Relaxed point defects in BiScO3 (R3c)

Each is one defect in a periodic cell, named by the atoms that it adds and removes. Nearby atoms may have rearranged, and its site needn't be the most stable one. Unless it was free, the lattice is the bulk crystal's, which may come from another functional.

One interstitial Na atom (Bi12NaO36Sc12, charge +1), loosely relaxed in r2SCAN:
61
Lattice="5.7563 -6.6468 -4.8067 -2.8781 8.3085 -4.8067 5.7563 6.6468 4.8067" pbc="T T T"
Bi 2.895 1.636 -9.574
O 1.86 2.939 -7.979
O 4.452 2.022 -7.904
Bi 2.942 5.064 -6.68
Sc 2.872 1.679 -6.454
O 4.162 0.383 -5.488
O 7.099 5.293 -5.543
O 3.316 3.408 -5.338
O 1.318 5.486 -5.305
O 4.115 6.142 -5.239
Bi 2.856 -1.625 -4.752
Bi 5.769 3.267 -4.662
Bi 2.891 8.314 -4.662
Na 5.686 -3.43 -4.329
Sc 8.631 4.995 -4.058
Sc 5.745 -0.033 -4.004
Sc 2.886 4.976 -3.753
O -1.032 4.582 -3.258
O 1.567 3.597 -3.157
O 4.45 -1.36 -3.127
O 7.496 -0.558 -3.051
O 1.801 -0.434 -3.127
O 5.329 1.755 -3.056
O 7.357 3.66 -3.091
O 8.151 6.782 -3.129
O 4.477 8.659 -3.074
O 1.79 9.47 -3.086
O 4.673 4.449 -2.984
O 2.387 6.779 -2.987
Bi 5.747 6.628 -2.366
Bi 2.905 11.628 -2.365
Bi 8.554 1.633 -2.339
Bi 2.879 1.658 -2.332
Bi -0.013 6.692 -2.316
Sc -0.049 3.336 -1.943
Sc 8.688 -1.67 -1.598
Sc 2.883 -1.636 -1.63
Sc 5.753 3.313 -1.551
Sc 2.882 8.288 -1.565
O 1.26 2.018 -0.794
O 9.703 2.841 -0.825
O 0.424 5.06 -0.758
O 6.81 7.852 -0.782
O 3.957 12.828 -0.759
O 3.352 0.144 -0.71
O 9.152 0.107 -0.694
O 7.05 1.967 -0.662
O 3.964 2.856 -0.653
O 6.281 5.115 -0.69
O 4.192 6.946 -0.729
O 3.43 10.098 -0.724
O 1.091 7.835 -0.641
Bi 5.731 9.986 -0.126
Bi 2.873 4.96 0.097
Sc 5.746 6.656 0.74
Sc 2.885 1.653 0.788
Sc 8.651 1.655 0.777
O 5.175 8.494 1.496
O 2.345 3.433 1.684
O 8.17 3.443 1.706
O 4.451 5.337 1.695

One interstitial Na atom (Bi12NaO36Sc12, charge -1), loosely relaxed in r2SCAN:
61
Lattice="5.7563 -6.6468 -4.8067 -2.8781 8.3085 -4.8067 5.7563 6.6468 4.8067" pbc="T T T"
O 1.655 2.915 -7.602
O 4.415 2.78 -7.5
Bi 3.004 4.687 -7.145
Sc 2.826 1.654 -6.315
O 4.235 0.338 -5.532
O 1.362 5.328 -5.498
O 7.115 5.374 -5.491
O 4.039 6.1 -5.456
O 6.281 -1.727 -5.178
O 3.287 3.374 -5.25
Bi 5.667 3.265 -4.774
Bi 3.009 8.317 -4.759
Bi 0.001 3.373 -4.708
Bi -1.856 7.822 -4.318
Sc 5.699 -0.008 -4.016
Sc 8.575 4.902 -4.005
Sc 2.88 5.036 -3.999
O 2.393 6.864 -3.163
O 1.855 9.566 -3.177
O 4.387 -1.261 -3.129
O 1.747 -0.495 -3.123
O 7.505 -0.383 -3.053
O 5.23 1.825 -3.128
O 7.273 3.657 -3.106
O -1.128 4.498 -3.053
O 4.685 4.611 -3.086
O 4.443 8.682 -3.129
O 1.535 3.797 -3.01
O 8.216 6.653 -2.927
Bi 0.082 6.51 -2.381
Bi 5.771 6.686 -2.381
Bi 2.743 1.673 -2.336
Bi 8.386 1.712 -2.325
Bi 2.888 11.681 -2.333
Sc 3.019 -1.734 -1.689
Sc 8.642 -1.635 -1.566
Sc -0.006 3.365 -1.552
Sc 5.653 3.398 -1.648
Sc 2.853 8.346 -1.643
O 3.884 2.922 -0.766
O 4.21 7.069 -0.776
O 3.229 0.13 -0.677
O 8.829 0.159 -0.667
O 1.296 2.021 -0.722
O 6.975 2.118 -0.705
O 9.739 2.74 -0.706
O 6.223 5.144 -0.729
O 6.846 7.837 -0.655
O 1.102 7.871 -0.665
O 3.335 10.079 -0.706
O 4.14 12.564 -0.727
Bi 8.588 5.008 0.057
Bi 2.762 5.11 0.099
Sc 5.732 6.671 0.706
Sc 8.73 1.661 0.829
Sc 2.987 1.84 0.782
O 8.131 3.471 1.644
O 2.538 3.609 1.661
O 5.361 8.464 1.676
O 4.486 5.532 1.846
Na 5.118 7.227 3.475

One interstitial Na atom (Bi12NaO36Sc12, atomic moments summing to 0.8 μB), loosely relaxed in r2SCAN:
61
Lattice="5.7563 -6.6468 -4.8067 -2.8781 8.3085 -4.8067 5.7563 6.6468 4.8067" pbc="T T T"
O 1.887 2.94 -8.039
O 4.431 1.994 -7.914
Bi 2.902 5.049 -6.709
Sc 2.866 1.662 -6.484
O 7.103 5.252 -5.579
O 4.189 0.43 -5.499
O 3.184 3.396 -5.336
O 1.282 5.478 -5.298
O 4.116 6.117 -5.293
Bi 2.882 -1.639 -4.788
Bi 5.794 3.253 -4.668
Bi 2.888 8.325 -4.661
Na 5.712 -3.366 -4.394
Sc 5.769 -0.018 -3.992
Sc 8.64 5.021 -4.044
Sc 2.9 4.978 -3.761
O 4.473 -1.347 -3.12
O 7.54 -0.559 -3.073
O 1.802 -0.449 -3.147
O 7.333 3.679 -3.135
O 8.073 6.795 -3.135
O 4.467 8.676 -3.07
O 1.778 9.463 -3.069
O 5.323 1.768 -3.041
O 4.695 4.468 -2.992
O -1.162 4.748 -3.022
O 2.444 6.792 -2.989
O 1.772 3.705 -2.8
Bi 5.735 6.605 -2.375
Bi 2.898 11.631 -2.385
Bi 8.622 1.6 -2.344
Bi 2.873 1.712 -2.321
Bi -0.037 6.638 -2.314
Sc -0.075 3.31 -2.114
Sc 2.872 -1.598 -1.657
Sc 8.686 -1.701 -1.639
Sc 5.773 3.306 -1.561
Sc 2.882 8.279 -1.544
O 9.692 2.863 -0.8
O 6.762 7.892 -0.78
O 3.972 12.799 -0.772
O 3.36 0.137 -0.697
O 9.126 0.096 -0.71
O 1.257 1.962 -0.74
O 0.458 5.116 -0.707
O 6.319 5.119 -0.723
O 4.178 6.931 -0.698
O 3.492 10.079 -0.686
O 7.034 1.985 -0.621
O 3.976 2.836 -0.649
O 1.123 7.886 -0.582
Bi 5.775 10.005 -0.47
Bi 0.011 0.034 -0.015
Bi 2.834 4.936 0.032
Sc 2.865 1.629 0.791
Sc 8.642 1.677 0.786
Sc 5.733 6.628 0.766
O 2.298 3.418 1.661
O 8.182 3.493 1.651
O 4.479 5.229 1.676
O 5.107 8.245 1.788
